Relaxed crystal structures

Ti2GeO6 (Ibam), relaxed in r2SCAN+rVV10:
{"group": "Ibam", "cell": {"a": 5.013, "b": 11.537, "c": 9.819}, "sites": [["Ti", "8j", 0.1978, 0.3363, 0], ["Ge", "4a", 0, 0, 0.25], ["O", "8j", 0.1596, 0.6915, 0], ["O", "16k", 0.2059, 0.0867, 0.349]]}

MgGeTeO6 (P312), relaxed in r2SCAN+rVV10:
{"group": "P312", "cell": {"a": 4.96, "c": 4.516}, "sites": [["Mg", "1a", 0, 0, 0], ["Ge", "1d", "1/3", "2/3", 0.5], ["Te", "1f", "2/3", "1/3", 0.5], ["O", "6l", 0.0045, 0.3585, 0.2692]]}

KSbTeO6 (P-6c2), relaxed in r2SCAN+rVV10:
{"group": "P-6c2", "cell": {"a": 5.234, "c": 11.772}, "sites": [["K", "2b", 0, 0, 0.25], ["Sb", "2c", "1/3", "2/3", 0], ["Te", "2e", "2/3", "1/3", 0], ["O", "12l", -0.0083, 0.3778, 0.0933]]}

LaGeSbO6 (P312), relaxed in r2SCAN+rVV10:
{"group": "P312", "cell": {"a": 5.117, "c": 5.22}, "sites": [["La", "1a", 0, 0, 0], ["Ge", "1d", "1/3", "2/3", 0.5], ["Sb", "1f", "2/3", "1/3", 0.5], ["O", "6l", 0.0118, 0.3806, 0.2922]]}
